Relaxed structures: amorphous Si50Mg27Y23 oxide

A learned potential made each cell by melting and quenching, and DFT then relaxed it at 0 K.

A cell of the glass, with its volume free (Mg10O60Si19Y8), relaxed in r2SCAN+rVV10:
97
Lattice="10.7766 0 0 0 10.7766 0 0 0 10.7766" pbc="T T T"
O 9.324 4.432 0.027
O 2.612 5.328 0.299
Mg 7.56 8.506 0.351
Si 6.428 0.375 0.503
Si 3.883 4.441 0.752
O 3.921 8.09 1.026
Si 9.999 7.696 1.165
O 6.087 9.722 1.187
O 0.532 3.541 1.364
O 3.251 3.126 1.5
Si 10.102 4.644 1.465
O 6.913 4.69 1.471
O 10.634 6.182 1.534
O 6.636 1.507 1.617
O 3.646 0.362 1.765
O 0.393 8.618 1.803
O 4.489 5.314 1.983
Y 2.219 7.157 2.008
O 8.613 7.996 1.979
Y 1.272 10.7 2.122
Mg 7.722 2.957 2.32
Si 1.819 3.358 2.305
Mg 4.782 1.799 2.601
O 9.205 4.292 2.721
Si 5.9 4.895 2.714
Y 4.663 9.494 2.893
O 10.027 0.414 2.955
O 1.872 4.857 2.994
O 1.728 2.086 3.257
O 5.837 3.4 3.411
O 2.302 9.236 3.48
O 4.178 7.482 3.701
O 6.287 5.912 3.896
O 8.37 2.269 4.097
Y 8.703 8.622 4.055
O 6.475 8.551 4.165
O 5.045 0.697 4.271
Si 9.411 1.04 4.311
O 1.603 6.866 4.389
Si 5.538 7.238 4.55
Mg 9.173 4.693 4.631
Si 1.716 5.243 4.609
Si 1.646 8.484 4.799
O 0.096 8.96 4.914
O 8.876 6.618 5.048
Mg 6.744 2.796 5.113
O 8.541 10.647 5.102
O 0.32 4.621 5.22
O 2.863 4.431 5.339
O 10.624 1.302 5.42
Y 1.811 2.401 5.488
Si 4.793 0.75 5.886
O 7.887 4.044 6.078
O 5.297 7.155 6.137
O 2.405 8.764 6.175
O 3.258 1.038 6.257
O 5.713 1.967 6.564
Si 8.918 7.051 6.621
O 8.585 8.631 6.64
O 5.387 10.167 6.608
Mg 7.355 10.153 6.628
Y 10.423 10.18 6.684
Mg 0.451 4.925 7.267
O 10.343 6.713 7.269
Y 4.154 8.446 7.345
O 1.436 3.213 7.449
Si 7.9 4.605 7.576
O 7.849 6.225 7.557
O 8.641 0.213 7.944
O 9.424 4.139 8.194
O 1.01 0.757 8.295
O 0.487 9.158 8.506
O 1.507 5.757 8.626
Si 1.559 2.267 8.72
Y 5.108 2.615 8.715
O 6.816 4.132 8.668
Mg 0.049 7.366 9.063
O 3.03 2.067 9.343
O 3.842 6.904 9.329
Si 8.786 0.543 9.501
O 4.498 9.321 9.477
Si 0.752 10.386 9.491
Si 9.657 3.363 9.624
O 0.388 2.826 9.72
O 8.599 2.141 9.79
Si 2.362 6.348 9.798
O 5.461 1.035 10.137
O 10.154 0.082 10.22
O 4.877 4.153 10.337
Mg 6.549 5.279 10.383
O 6.158 7.274 10.443
O 9.433 7.765 10.423
Si 4.678 7.981 10.378
O 7.7 10.531 10.407
Mg 3.674 0.204 10.52
O 1.5 7.472 10.53
O 1.816 10.471 10.664

A cell of the glass, with its volume free (Mg10O63Si19Y10), relaxed in r2SCAN+rVV10:
102
Lattice="10.8485 0 0 0 10.8485 0 0 0 10.8485" pbc="T T T"
Si 2.26 6.611 0.127
O 9.201 7.645 0.136
O 0.66 6.688 0.23
Mg 2.197 9.799 0.364
Mg 7.942 1.277 0.57
O 9.752 0.23 0.659
O 9.687 4.935 0.733
O 1.741 0.921 0.811
O 6.268 8.469 0.787
Si 2.709 2.201 0.888
Si 10.057 6.529 0.952
Mg 5.393 10.187 1.025
O 6.26 3.417 1.177
Y 10.572 2.266 1.263
Si 6.092 5.028 1.315
O 7.365 6.015 1.41
O 2.828 6.013 1.499
O 6.355 0.851 1.62
O 0.694 9.185 1.708
O 4.051 2.067 1.767
O 1.706 3.179 1.766
Y 4.629 7.409 1.81
Si 10.298 10.203 1.918
Si 5.65 2.203 2.119
Mg 7.832 7.894 2.175
O 8.575 2.316 2.269
O 4.014 9.59 2.345
O 9.881 6.799 2.533
O 5.141 5.287 2.63
Mg 2.193 4.775 2.721
O 9.034 9.457 2.659
O 10.756 0.472 3.093
Mg 0.652 7.939 3.332
O 10.547 3.261 3.493
O 6.272 7.883 3.48
O 5.804 2.476 3.72
Si 8.963 2.823 3.765
O 1.07 5.975 3.846
Si 3.42 9.749 3.832
Y 1.603 2.004 3.87
Mg 9.913 5.372 4.006
O 2.897 3.682 4.13
O 2.397 8.541 4.135
O 2.991 0.358 4.366
O 8.36 4.16 4.463
Y 4.835 4.387 4.646
O 7.086 10.146 4.602
Y 9.315 10.333 4.664
Si 6.182 8.82 4.764
O 8.701 1.618 4.867
O 10.47 8.534 5
O 4.61 9.352 4.993
Si 1.729 5.694 5.31
O 3.308 6.002 5.367
Y 6.585 1.251 5.478
O 0.902 4.424 5.811
O 6.219 5.589 5.843
O 9.545 6.243 5.813
O 1.29 1.871 6.035
O 6.506 8.141 6.2
O 1.178 6.91 6.334
Si 10.437 7.523 6.292
Y 3.063 8.102 6.339
Mg 2.941 0.824 6.37
O 4.671 1.908 6.452
Si 0.741 3.178 6.818
Y 8.231 4.804 6.847
Si 5.984 6.769 6.926
O 1.909 9.851 6.888
O 7.727 0.046 7.154
O 10.025 3.208 7.231
O 6.95 2.8 7.286
O 4.538 7.087 7.628
Si 5.326 2.754 7.741
O 10.119 8.191 7.668
O 4.686 4.183 7.876
O 1.832 3.511 7.987
O 6.893 6.249 8.146
O 0.028 0.554 8.165
Y 8.987 1.564 8.273
Si 1.353 10.485 8.302
O 2.837 0.554 8.445
O 5.396 10.223 8.367
Si 7.065 10.271 8.546
O 9 5.106 9.006
Mg 4.495 5.64 9.044
O 7.783 8.921 9.022
O 5.067 1.834 9.06
Si 4.331 0.387 9.16
Mg 9.952 8.821 9.445
Si 1.946 3.961 9.509
O 7.488 0.56 9.643
O 1.089 9.511 9.553
O 2.531 5.518 9.69
O 0.448 3.81 10.102
Si 9.675 4.216 10.108
Y 7.234 7.104 10.139
O 9.082 2.702 10.318
O 2.947 3.01 10.342
O 4.036 10.693 10.62
O 5.357 5.723 10.827
O 3.11 7.959 10.838

A cell of the glass, with its volume free (Mg11O61Si19Y8), relaxed in r2SCAN+rVV10:
99
Lattice="10.587 0 0 0 10.587 0 0 0 10.587" pbc="T T T"
O 7.373 6.886 0.035
O 3.22 6.654 0.123
Y 4.072 2.482 0.232
O 8.505 4.454 0.229
O 5.016 8.245 0.298
Si 9.659 1.697 0.426
O 9.991 6.455 0.378
Y 1.561 9.888 0.425
O 8.04 1.93 0.783
Si 7.206 3.422 0.826
O 10.13 0.187 0.854
Mg 6.568 0.603 1.004
O 10.523 2.76 1.335
Si 4.117 7.265 1.375
O 7.414 9.475 1.375
O 5.789 2.376 1.643
O 2.921 0.807 1.69
O 2.901 3.5 1.845
O 3.019 8.406 1.916
O 1.299 5.548 1.958
Y 9.789 4.976 2.133
O 5.225 10.256 2.325
Mg 1.518 2.182 2.447
O 7.328 3.965 2.382
O 3.962 5.908 2.404
O 5.516 7.602 2.494
Si 6.311 9.022 2.493
Si 2.653 4.917 2.611
O 0.876 9.264 2.714
Y 9.244 9.27 2.682
O 8.97 7.032 2.842
Si 3.938 0.476 2.953
Si 6.076 2.835 3.219
Si 2.253 8.713 3.331
O 4.634 1.73 3.697
O 7.243 1.771 3.779
O 7.239 9.17 3.78
Mg 5.44 6.121 3.888
O 3.19 9.979 3.962
O 5.424 4.015 4.136
O 9.642 0.313 4.17
O 2.525 4.712 4.215
O 1.862 1.774 4.264
O 9.54 2.845 4.446
Si 8.623 6.626 4.381
O 9.803 5.398 4.493
O 2.26 7.698 4.534
Si 8.624 1.483 4.58
O 7.259 5.832 4.607
Mg 0.838 0.539 5.337
Y 3.464 2.865 5.325
O 5.178 7.521 5.38
O 8.84 7.837 5.4
Si 9.712 4.085 5.49
Mg 6.859 8.677 5.55
Mg 6.659 4.244 5.798
O 5.72 10.362 5.844
Y 1.877 6.076 5.983
O 8.089 1.107 6.109
Y 3.692 9.332 6.21
O 5.736 2.49 6.29
O 0.442 4.204 6.379
Si 6.428 1.073 6.483
O 8.5 3.98 6.546
O 2.916 1.194 6.836
O 1.541 9.479 6.807
O 2.981 4.407 6.939
O 5.592 5.288 6.949
Si 5.377 6.901 6.975
O 0.254 1.182 7.117
O 0.354 7.143 7.172
O 3.646 7.228 7.215
O 6.831 7.705 7.216
Mg 8.843 7.459 7.365
Si 1.699 1.256 7.919
Si 0.659 8.582 7.861
Mg 9.185 0.503 7.959
O 6.691 0.699 8.066
O 9.744 9.201 8.129
O 4.427 9.547 8.32
Y 10.036 3.896 8.352
Si 2.445 4.17 8.432
O 1.566 2.804 8.529
O 8.829 5.851 8.614
Mg 5.417 4.795 8.819
O 5.384 6.786 8.928
O 1.294 5.174 8.979
Si 5.68 10.329 8.955
Mg 3.537 7.789 9.106
O 1.49 8.325 9.326
O 1.941 0.52 9.35
O 9.603 1.922 9.398
O 3.729 4.017 9.373
O 6.795 9.209 9.406
Si 6.237 7.78 9.906
O 5.232 0.689 10.181
O 6.145 3.716 10.232
Si 8.657 6.009 10.189
Mg 1.326 6.331 10.551

A cell of the glass, with its volume free (Mg10O60Si19Y8), relaxed in r2SCAN+rVV10:
97
Lattice="10.6592 0 0 0 10.6592 0 0 0 10.6592" pbc="T T T"
O 4.106 6.09 0
O 5.155 9.669 0.044
O 1.295 10.312 0.202
O 9.925 7.38 0.285
Si 7.931 3.81 0.513
Y 8.219 8.48 0.628
Si 10.639 0.429 0.667
O 5.437 1.482 0.806
Si 2.836 6.569 0.881
O 2.767 8.177 0.953
Mg 3.381 10.073 1.055
Si 1.858 2.378 1.181
O 9.484 10.276 1.406
O 0.307 1.813 1.473
O 7.659 2.603 1.526
O 8.162 5.18 1.48
O 2.864 1.222 1.627
O 0.016 5.04 1.965
O 2.105 3.421 2.412
O 2.489 5.983 2.38
Mg 5.642 2.424 2.509
O 7.092 8.547 2.51
O 4.552 9.67 2.612
Si 1.419 4.817 2.816
Si 9.185 5.098 2.783
Y 8.925 1.566 3.014
O 5.471 4.298 2.993
Si 6.073 9.672 3.061
O 6.899 0.425 3.306
Mg 2.844 1.255 3.614
O 9.072 3.734 3.65
O 9.183 6.444 3.683
O 10.561 0.612 3.947
O 5.32 6.887 4.029
O 2.21 10.047 3.975
O 4.564 1.916 4.203
Si 5.533 5.273 4.218
O 0.966 4.825 4.342
Y 3.686 8.423 4.294
Si 0.715 10.09 4.605
Y 7.424 7.501 4.728
O 5.952 9.43 4.715
Mg 0.327 6.69 4.766
O 0.078 8.616 4.758
Si 7.111 0.203 5.102
O 7.827 1.718 5.115
O 6.942 5.237 5.052
O 2.388 6.792 5.158
O 1.974 2.026 5.323
Mg 8.079 3.668 5.404
O 4.337 4.906 5.385
O 8.283 9.776 5.463
Mg 0.679 3.525 5.865
Y 4.082 2.684 6.067
Si 3.04 5.656 6.083
O 0.821 10.475 6.273
O 6.031 0.584 6.442
O 3.589 8.948 6.387
O 9.544 4.132 6.612
O 10.263 6.62 6.583
Si 1.624 1.179 6.72
O 2.312 4.356 6.715
Y 9.815 8.795 6.846
O 7.644 7.671 6.999
O 3.113 0.999 7.337
O 0.668 2.163 7.535
O 6.689 3.008 7.51
O 3.34 6.491 7.506
Si 9.904 5.387 7.568
Si 2.891 8.104 7.583
Si 6.733 1.39 7.681
Mg 4.407 10.271 7.658
O 1.309 8.242 7.895
O 8.236 0.903 7.988
O 6.25 5.6 8.024
Si 7.365 6.765 8.307
O 4.47 3.716 8.441
Si 6.008 4.117 8.624
O 0.378 4.883 8.639
O 8.759 5.948 8.616
O 5.688 0.843 8.836
O 3.698 8.72 8.845
O 9.455 9.374 9.033
Y 2.645 4.731 9.074
Mg 0.01 2.873 9.224
Si 8.789 0.15 9.307
O 6.888 7.584 9.63
O 9.952 1.089 9.931
O 6.707 3.968 10.071
Mg 4.945 7.823 10.073
Y 0.952 8.326 10.081
O 7.527 10.616 10.332
O 1.792 3.058 10.373
O 9.319 3.75 10.351
Si 5.905 0.398 10.459
O 1.603 6.132 10.54
Mg 10.282 5.493 10.598

A cell of the glass, with its volume free (Mg10O63Si19Y10), relaxed in r2SCAN+rVV10:
102
Lattice="10.9327 0 0 0 10.9327 0 0 0 10.9327" pbc="T T T"
O 8.085 3.949 0.227
O 10.223 5.561 0.31
Y 10.139 1.185 0.419
Si 9.724 4.051 0.388
O 7.39 6.974 0.43
O 2.542 10.12 0.38
Si 2.673 0.771 0.584
Y 3.936 8.45 0.721
O 1.754 7.207 0.903
O 2.011 4.61 0.962
O 7.908 9.715 1.035
O 1.292 1.419 1.101
Si 6.923 8.363 1.255
Y 6.238 4.886 1.512
O 10.177 3.29 1.73
Si 2.331 5.95 1.814
O 3.664 1.028 1.89
O 8.472 1.174 1.86
O 5.958 2.704 1.922
O 3.907 6.299 1.95
Y 0.842 8.982 1.887
Mg 1.232 3.172 2.024
O 5.56 8.475 2.171
Si 8.537 10.566 2.301
Si 4.634 2.127 2.603
O 10.052 10.118 2.639
O 8.173 5.133 2.732
O 7.965 7.858 2.687
O 2.838 9.061 2.933
O 3.711 3.461 2.994
O 1.524 5.826 3.231
Mg 7.103 1.476 3.334
Mg 9.538 3.787 3.534
O 6.041 6.161 3.537
Si 7.648 6.455 3.489
Mg 4.427 7.387 3.561
O 7.675 10.483 3.659
O 0.666 2.858 3.809
O 10.851 7.826 3.759
O 5.091 1.225 3.867
Y 3.379 10.687 4.221
Si 0.451 6.403 4.357
O 7.966 2.834 4.45
Si 3.956 4.121 4.493
O 10.24 5.277 4.632
Y 8.954 8.879 4.571
O 5.492 3.832 4.909
O 3.753 5.658 4.861
O 7.995 6.855 5.029
Si 1.361 2.493 5.185
O 1.717 0.905 5.293
O 2.883 3.269 5.395
O 4.851 8.225 5.368
Si 6.883 3.24 5.57
O 1.115 6.626 5.83
Y 5.911 6.247 5.998
O 2.726 9.607 6.123
O 6.389 1.925 6.348
O 0.615 3.219 6.404
O 7.333 4.498 6.461
Si 4.228 9.162 6.526
O 8.231 9.485 6.488
O 5.044 10.59 6.455
Y 9.435 5.162 6.805
Y 2.205 4.956 6.901
Mg 1.462 10.823 7.076
O 9.539 7.337 7.157
Si 5.543 0.955 7.3
O 4.362 5.936 7.533
Mg 0.534 7.58 7.494
Si 8.291 8.32 7.567
O 9.182 2.171 7.673
O 4.232 1.679 7.911
O 6.915 7.492 7.851
O 4.213 8.561 8.019
O 0.222 5.018 8.132
O 0.31 9.542 8.052
Mg 0.07 2.813 8.257
O 6.726 0.498 8.357
O 1.584 1.355 8.362
O 2.136 6.845 8.361
Si 3.724 7.067 8.49
Si 8.012 1.646 8.621
Si 2.936 2.144 8.832
O 2.583 3.723 8.774
O 7.043 2.911 8.99
O 8.349 5.348 8.97
O 8.76 8.96 9.102
Si 10.466 9.141 9.427
Si 7.34 4.318 9.694
Mg 6.165 7.027 9.715
O 10.789 7.563 9.658
O 8.573 0.818 9.894
Y 1.159 5.599 10.027
O 4.158 6.979 10.02
Mg 7.34 10.198 10.001
O 10.463 3.123 10.181
O 5.996 5.025 10.218
Mg 9.064 6.731 10.247
O 3.353 1.62 10.327
O 6.017 8.887 10.687
O 10.684 9.974 10.785

A cell of the glass, with its volume free (Mg11O61Si19Y8), relaxed in r2SCAN+rVV10:
99
Lattice="10.6845 0 0 0 10.6845 0 0 0 10.6845" pbc="T T T"
O 5.302 2.655 0.022
O 7.594 4.122 0.003
Si 1.873 10.215 0.157
O 3.237 0.333 0.347
O 2.188 8.623 0.307
O 4.677 7.741 0.43
O 9.904 2.539 0.809
Mg 3.761 2.208 0.987
Si 10.411 6.273 1.202
O 0.704 10.473 1.242
Mg 1 3.062 1.271
O 7.27 8.185 1.272
Si 10.221 9.284 1.311
O 1.04 5.229 1.53
Y 4.791 9.813 1.682
O 0.059 7.8 1.753
Y 8.355 3.609 1.944
O 9.17 5.677 2.037
O 3.655 4.554 2.199
Mg 4.869 6.39 2.173
O 9.176 9.856 2.372
O 2.327 2.105 2.47
Si 7.751 9.037 2.521
O 5.03 1.542 2.601
Si 2.317 5.389 2.596
O 6.748 10.362 2.604
O 2.778 6.897 2.726
O 6.47 5.141 2.884
O 2.928 10.173 3.065
O 5.128 8.161 3.191
Si 6.338 1.058 3.447
O 7.619 2.074 3.418
Si 2.372 0.919 3.624
Mg 3.842 3.097 3.608
O 9.989 3.485 3.561
Mg 8.428 6.321 3.759
Mg 2.267 8.443 3.752
O 1.743 4.609 3.937
O 7.942 8.203 3.877
O 0.815 0.673 4.133
Si 0.174 4.534 4.438
Si 6.068 4.92 4.458
O 10.22 5.996 4.55
O 3.262 1.595 4.815
O 5.03 6.156 4.827
Si 5.003 7.826 4.77
O 6.094 0.518 4.935
O 5.284 3.563 4.868
O 0.649 8.701 4.876
Y 9.088 2.072 5.101
Si 0.282 10.239 5.201
O 7.454 5.222 5.268
O 3.506 8.234 5.282
O 9.379 10.59 5.32
Mg 7.837 9.273 5.583
O 6.097 8.319 5.842
O 0.095 3.759 5.904
Mg 10.508 7.204 6.058
Y 4.95 1.746 6.334
O 7.524 2.106 6.601
O 1.145 10.64 6.574
O 1.503 5.895 6.681
O 8.759 7.872 6.658
Y 6.979 6.603 7.002
Si 0.512 4.712 7.236
Y 2.833 7.548 7.185
O 9.899 5.529 7.715
O 5.535 0.235 7.848
O 4.789 6.437 7.766
O 0.792 8.386 7.882
Si 0.598 10.008 7.959
O 3.218 1.72 8.127
O 9.751 10.387 8.136
Si 7.693 2.394 8.161
O 1.156 3.606 8.23
O 3.637 4.162 8.436
O 6.46 3.445 8.475
O 9.127 2.915 8.658
Si 2.547 3.005 8.846
Y 9.309 7.949 8.841
O 3.576 8.912 8.857
O 7.213 8.975 8.861
Si 4.213 5.538 8.966
O 7.66 6.44 9.043
Si 6.522 10.412 9.038
Mg 4.001 0.222 9.121
O 7.578 1.03 9.157
Mg 8.953 4.906 9.376
O 1.294 10.65 9.35
O 2.966 6.466 9.555
Y 9.713 1.059 9.947
Si 6.14 3.815 10.082
O 5.315 5.267 10.127
Si 3.393 7.941 10.142
O 10.133 6.269 10.32
Mg 6.587 7.606 10.259
O 2.275 2.857 10.439
O 5.615 10.358 10.369
O 9.616 9.397 10.524
